Relaxed structures: La2Mg5Si3

In La2Mg5Si3, a fraction x of the La atoms was replaced by Ba. Every composition used one cell of 20 atoms with 4 of these sites, and the atoms and the lattice relaxed.

BaLa3Mg10Si6 (I4mm), relaxed in PBEsol (VASP):
{"group": "I4mm", "cell": {"a": 6.222, "c": 23.604}, "sites": [["Ba", "2a", 0, 0, 0.9991], ["La", "2a", 0, 0, 0.4976], ["La", "4b", 0, 0.5, 0.2346], ["Mg", "2a", 0, 0, 0.2971], ["Mg", "2a", 0, 0, 0.7982], ["Mg", "8c", 0.2483, 0.2483, 0.3802], ["Mg", "8c", 0.249, 0.249, 0.6178], ["Si", "2a", 0, 0, 0.1875], ["Si", "2a", 0, 0, 0.6881], ["Si", "4b", 0, 0.5, 0.0507], ["Si", "4b", 0, 0.5, 0.4488]]}

BaLaMg5Si3 (Imm2), relaxed in PBEsol (VASP):
{"group": "Imm2", "cell": {"a": 6.316, "b": 6.317, "c": 23.539}, "sites": [["Ba", "2a", 0, 0, 0], ["Ba", "2b", 0, 0.5, 0.2636], ["La", "2a", 0, 0, 0.5012], ["La", "2b", 0, 0.5, 0.7679], ["Mg", "2a", 0, 0, 0.2016], ["Mg", "2a", 0, 0, 0.7028], ["Mg", "8e", 0.2464, 0.2492, 0.6186], ["Mg", "8e", 0.2492, 0.2494, 0.3829], ["Si", "2a", 0, 0, 0.3146], ["Si", "2a", 0, 0, 0.8151], ["Si", "2b", 0, 0.5, 0.0511], ["Si", "2b", 0, 0.5, 0.4493], ["Si", "2b", 0, 0.5, 0.5507], ["Si", "2b", 0, 0.5, 0.9487]]}

Ba3LaMg10Si6 (I4mm), relaxed in PBEsol (VASP):
{"group": "I4mm", "cell": {"a": 6.435, "c": 23.345}, "sites": [["Ba", "2a", 0, 0, 0.2365], ["Ba", "4b", 0, 0.5, 0.0007], ["La", "2a", 0, 0, 0.7318], ["Mg", "4b", 0, 0.5, 0.2973], ["Mg", "8c", 0.2479, 0.2479, 0.8806], ["Mg", "8c", 0.2495, 0.2495, 0.1176], ["Si", "2a", 0, 0, 0.0522], ["Si", "2a", 0, 0, 0.447], ["Si", "2a", 0, 0, 0.5527], ["Si", "2a", 0, 0, 0.948], ["Si", "4b", 0, 0.5, 0.1849]]}
